Relaxed structures: P42/mnm MgF2(101) on Pbca ZnAs(001)

3 cells of MgF2(101) on 2 of ZnAs(001), with [10-1] along [100]; the film is strained by +4.9% and +3.0% in the plane and −2.7% along its normal. The learned potential PET-MAD placed the film on the substrate, for up to three pairs of terminations. DFT then relaxed up to 6 Å on each side of the interface, with the rest of the substrate held and the rest of the film rigid, and the same atoms of each slab alone.

The interface (48 As, 96 F, 48 Mg and 48 Zn atoms), relaxed in r2SCAN+rVV10:
240
Lattice="5.6609 0 0 0 14.4295 0 0 0 56" pbc="T T F"
As 4.888 0.39 7.342
As 3.6 4 7.34
As 4.888 7.605 7.342
As 3.6 11.214 7.34
Zn 5.591 2.583 7.894
Zn 2.894 6.191 7.89
Zn 5.591 9.798 7.894
Zn 2.894 13.406 7.89
As 2.081 3.061 9
As 0.744 6.665 9.001
As 2.081 10.275 9
As 0.744 13.88 9.001
Zn 3.305 1.008 9.305
Zn 5.172 4.617 9.303
Zn 3.305 8.223 9.305
Zn 5.172 11.832 9.303
Zn 0.276 0.868 10.979
Zn 2.555 4.474 10.981
Zn 0.276 8.082 10.979
Zn 2.555 11.688 10.981
As 4.864 3.087 11.244
As 3.627 6.692 11.245
As 4.864 10.302 11.244
As 3.627 13.906 11.245
As 2.053 0.534 12.758
As 0.777 4.141 12.758
As 2.053 7.749 12.758
As 0.777 11.356 12.758
Zn 3.051 2.771 12.998
Zn 5.441 6.379 12.998
Zn 3.051 9.986 12.998
Zn 5.441 13.593 12.998
Zn 0.22 2.771 14.754
Zn 2.61 6.379 14.754
Zn 0.22 9.986 14.754
Zn 2.61 13.593 14.754
As 4.884 0.534 14.994
As 3.608 4.141 14.994
As 4.884 7.749 14.994
As 3.608 11.356 14.994
As 2.053 3.074 16.523
As 0.777 6.681 16.523
As 2.053 10.288 16.523
As 0.777 13.896 16.523
Zn 3.051 0.836 16.764
Zn 5.441 4.444 16.764
Zn 3.051 8.051 16.764
Zn 5.441 11.658 16.764
Zn 0.22 0.836 18.519
Zn 2.61 4.444 18.519
Zn 0.22 8.051 18.519
Zn 2.61 11.658 18.519
As 4.884 3.074 18.759
As 3.608 6.681 18.759
As 4.884 10.288 18.759
As 3.608 13.896 18.759
As 2.053 0.534 20.289
As 0.777 4.141 20.289
As 2.053 7.749 20.289
As 0.777 11.356 20.289
Zn 3.051 2.771 20.529
Zn 5.441 6.379 20.529
Zn 3.051 9.986 20.529
Zn 5.441 13.593 20.529
Zn 0.22 2.771 22.285
Zn 2.61 6.379 22.285
Zn 0.22 9.986 22.285
Zn 2.61 13.593 22.285
As 4.884 0.534 22.525
As 3.608 4.141 22.525
As 4.884 7.749 22.525
As 3.608 11.356 22.525
As 2.035 3.017 23.984
As 0.787 13.819 23.999
As 0.805 6.744 24.077
As 2.054 10.313 24.084
Zn 5.386 4.533 24.23
Zn 3.114 8.114 24.324
Zn 3.14 0.792 24.365
Zn 5.38 11.608 24.393
Zn 2.154 4.74 25.787
Zn 0.444 0.947 25.862
As 4.908 3.038 26.056
Zn 0.386 8.236 26.085
Zn 2.551 11.763 26.075
As 3.513 6.675 26.289
As 3.701 13.886 26.395
As 4.916 10.328 26.53
Zn 2.79 2.804 27.135
Zn 5.615 6.1 27.421
As 2.092 0.671 27.73
As 0.688 3.9 27.789
Zn 0.085 13.709 27.831
Zn 2.819 9.785 27.879
As 0.922 11.458 27.923
As 1.958 7.536 27.959
F 5.542 14.368 29.915
F 2.81 4.537 30.016
F 2.989 9.526 30.021
F 0.041 9.561 30.131
F 5.536 5.107 30.258
F 2.733 13.909 30.281
Mg 1.51 0.933 30.678
Mg 1.563 5.871 30.718
Mg 1.487 10.656 30.739
Mg 4.335 3.666 30.77
Mg 4.382 8.407 30.851
Mg 4.327 13.14 30.875
F 3.192 2.036 31.329
F 0.343 2.536 31.318
F 3.22 6.9 31.416
F 0.405 7.383 31.468
F 3.213 11.625 31.467
F 0.354 12.174 31.454
F 1.624 0.23 32.533
F 1.7 4.988 32.498
F 1.69 9.78 32.507
F 4.53 14.09 32.547
F 4.476 4.395 32.577
F 4.507 9.249 32.594
Mg 3.314 1.151 33.164
Mg 0.507 3.493 33.158
Mg 3.323 5.925 33.206
Mg 0.51 8.305 33.215
Mg 3.306 10.729 33.228
Mg 0.498 13.137 33.226
F 4.983 2.031 33.9
F 2.154 2.609 33.897
F 4.97 6.843 33.92
F 2.154 7.401 33.926
F 4.958 11.67 33.927
F 2.134 12.215 33.921
F 3.404 0.206 34.942
F 0.583 4.434 34.939
F 3.405 5.016 34.975
F 0.59 9.255 34.96
F 3.405 9.823 34.983
F 0.58 14.056 34.977
Mg 5.063 1.118 35.674
Mg 2.232 3.522 35.672
Mg 5.063 5.928 35.674
Mg 2.232 8.332 35.672
Mg 5.063 10.737 35.674
Mg 2.232 13.142 35.672
F 1.036 2.053 36.392
F 3.87 2.587 36.392
F 1.036 6.863 36.392
F 3.87 7.396 36.392
F 1.036 11.673 36.392
F 3.87 12.206 36.392
F 5.148 0.182 37.413
F 2.312 4.457 37.411
F 5.148 4.992 37.413
F 2.312 9.267 37.411
F 5.148 9.802 37.413
F 2.312 14.077 37.411
Mg 1.12 1.118 38.131
Mg 3.949 3.522 38.129
Mg 1.12 5.928 38.131
Mg 3.949 8.332 38.129
Mg 1.12 10.737 38.131
Mg 3.949 13.142 38.129
F 2.753 2.053 38.849
F 5.588 2.587 38.849
F 2.753 6.863 38.849
F 5.588 7.396 38.849
F 2.753 11.673 38.849
F 5.588 12.206 38.849
F 1.204 0.182 39.87
F 4.029 4.457 39.868
F 1.204 4.992 39.87
F 4.029 9.267 39.868
F 1.204 9.802 39.87
F 4.029 14.077 39.868
Mg 2.837 1.118 40.588
Mg 0.006 3.522 40.587
Mg 2.837 5.928 40.588
Mg 0.006 8.332 40.587
Mg 2.837 10.737 40.588
Mg 0.006 13.142 40.587
F 4.471 2.053 41.306
F 1.644 2.587 41.306
F 4.471 6.863 41.306
F 1.644 7.396 41.306
F 4.471 11.673 41.306
F 1.644 12.206 41.306
F 2.922 0.182 42.327
F 0.086 4.457 42.325
F 2.922 4.992 42.327
F 0.086 9.267 42.325
F 2.922 9.802 42.327
F 0.086 14.077 42.325
Mg 4.554 1.118 43.045
Mg 1.723 3.522 43.044
Mg 4.554 5.928 43.045
Mg 1.723 8.332 43.044
Mg 4.554 10.737 43.045
Mg 1.723 13.142 43.044
F 0.527 2.053 43.763
F 3.362 2.587 43.763
F 0.527 6.863 43.763
F 3.362 7.396 43.763
F 0.527 11.673 43.763
F 3.362 12.206 43.763
F 4.634 0.19 44.802
F 1.804 4.447 44.8
F 4.634 5 44.802
F 1.804 9.257 44.8
F 4.634 9.81 44.802
F 1.804 14.067 44.8
Mg 0.62 1.092 45.517
Mg 3.45 3.545 45.517
Mg 0.62 5.902 45.517
Mg 3.45 8.355 45.517
Mg 0.62 10.712 45.517
Mg 3.45 13.165 45.517
F 2.258 2.053 46.167
F 5.089 2.583 46.166
F 2.258 6.863 46.167
F 5.089 7.393 46.166
F 2.258 11.673 46.167
F 5.089 12.203 46.166
F 0.745 0.159 47.332
F 3.575 4.479 47.331
F 0.745 4.969 47.332
F 3.575 9.289 47.331
F 0.745 9.779 47.332
F 3.575 14.099 47.331
Mg 2.426 1.26 47.935
Mg 5.258 3.375 47.934
Mg 2.426 6.07 47.935
Mg 5.258 8.185 47.934
Mg 2.426 10.88 47.935
Mg 5.258 12.995 47.934
F 3.95 2.145 48.66
F 1.122 2.495 48.661
F 3.95 6.955 48.66
F 1.122 7.305 48.661
F 3.95 11.765 48.66
F 1.122 12.114 48.661

The strained slab of P42/mnm MgF2(101) alone (96 F and 48 Mg atoms), relaxed in r2SCAN+rVV10:
144
Lattice="5.6609 0 0 0 14.4295 0 0 0 32" pbc="T T F"
F 5.64 0.119 6.706
F 2.809 4.566 6.706
F 5.64 4.929 6.706
F 2.809 9.375 6.706
F 5.64 9.738 6.706
F 2.809 14.185 6.706
Mg 1.51 0.992 7.423
Mg 4.34 3.692 7.423
Mg 1.51 5.802 7.423
Mg 4.34 8.501 7.423
Mg 1.51 10.612 7.423
Mg 4.34 13.311 7.423
F 3.196 2.098 8.032
F 0.365 2.585 8.032
F 3.196 6.907 8.032
F 0.366 7.396 8.032
F 3.196 11.718 8.032
F 0.365 12.204 8.033
F 1.684 0.202 9.193
F 4.514 4.481 9.193
F 1.684 5.012 9.193
F 4.514 9.291 9.193
F 1.684 9.822 9.193
F 4.514 14.1 9.194
Mg 3.326 1.167 9.836
Mg 0.495 3.516 9.835
Mg 3.326 5.977 9.836
Mg 0.495 8.326 9.835
Mg 3.326 10.787 9.836
Mg 0.495 13.136 9.836
F 4.973 2.064 10.553
F 2.142 2.619 10.553
F 4.973 6.874 10.553
F 2.142 7.429 10.553
F 4.973 11.684 10.553
F 2.143 12.238 10.553
F 3.405 0.229 11.598
F 0.574 4.454 11.597
F 3.405 5.039 11.598
F 0.574 9.265 11.597
F 3.405 9.849 11.598
F 0.574 14.074 11.597
Mg 5.059 1.14 12.313
Mg 2.227 3.544 12.312
Mg 5.059 5.95 12.313
Mg 2.227 8.354 12.312
Mg 5.059 10.76 12.313
Mg 2.227 13.164 12.312
F 1.031 2.075 13.031
F 3.866 2.609 13.031
F 1.031 6.885 13.031
F 3.866 7.418 13.031
F 1.031 11.695 13.031
F 3.866 12.228 13.031
F 2.307 4.479 14.05
F 2.307 9.289 14.05
F 2.307 14.099 14.05
F 5.143 0.204 14.052
F 5.143 5.014 14.052
F 5.143 9.824 14.052
Mg 1.115 1.14 14.77
Mg 3.945 3.544 14.769
Mg 1.115 5.95 14.77
Mg 3.945 8.354 14.769
Mg 1.115 10.76 14.77
Mg 3.945 13.164 14.769
F 2.748 2.075 15.488
F 5.583 2.609 15.488
F 2.748 6.885 15.488
F 5.583 7.418 15.488
F 2.748 11.695 15.488
F 5.583 12.228 15.488
F 1.2 0.204 16.509
F 4.025 4.479 16.507
F 1.2 5.014 16.509
F 4.025 9.289 16.507
F 1.2 9.824 16.509
F 4.025 14.099 16.507
Mg 2.833 1.14 17.227
Mg 0.001 3.544 17.226
Mg 2.833 5.95 17.227
Mg 0.001 8.354 17.226
Mg 2.833 10.76 17.227
Mg 0.001 13.164 17.226
F 4.466 2.075 17.945
F 1.64 2.609 17.945
F 4.466 6.885 17.945
F 1.64 7.418 17.945
F 4.466 11.695 17.945
F 1.64 12.228 17.945
F 2.917 0.204 18.967
F 0.081 4.479 18.964
F 2.917 5.014 18.967
F 0.081 9.289 18.964
F 2.917 9.824 18.967
F 0.081 14.099 18.964
Mg 4.55 1.14 19.684
Mg 1.718 3.544 19.683
Mg 4.55 5.95 19.684
Mg 1.718 8.354 19.683
Mg 4.55 10.76 19.684
Mg 1.718 13.164 19.683
F 0.522 2.075 20.402
F 3.357 2.609 20.403
F 0.522 6.885 20.402
F 3.357 7.418 20.403
F 0.522 11.695 20.402
F 3.357 12.228 20.403
F 4.63 0.212 21.441
F 1.799 4.47 21.439
F 4.63 5.022 21.441
F 1.799 9.28 21.439
F 4.63 9.832 21.441
F 1.799 14.089 21.439
Mg 0.615 1.114 22.156
Mg 3.445 3.567 22.157
Mg 0.615 5.924 22.156
Mg 3.445 8.377 22.157
Mg 0.615 10.734 22.156
Mg 3.445 13.187 22.157
F 2.253 2.075 22.806
F 5.085 2.605 22.806
F 2.253 6.885 22.806
F 5.085 7.415 22.806
F 2.253 11.695 22.806
F 5.085 12.225 22.806
F 0.74 0.181 23.971
F 3.571 4.502 23.971
F 0.74 4.991 23.971
F 3.571 9.311 23.971
F 0.74 9.801 23.971
F 3.571 14.121 23.971
Mg 2.421 1.282 24.575
Mg 5.253 3.397 24.573
Mg 2.421 6.092 24.575
Mg 5.253 8.207 24.573
Mg 2.421 10.902 24.575
Mg 5.253 13.017 24.573
F 3.946 2.167 25.299
F 1.118 2.517 25.301
F 3.946 6.977 25.299
F 1.118 7.327 25.301
F 3.946 11.787 25.299
F 1.118 12.137 25.301
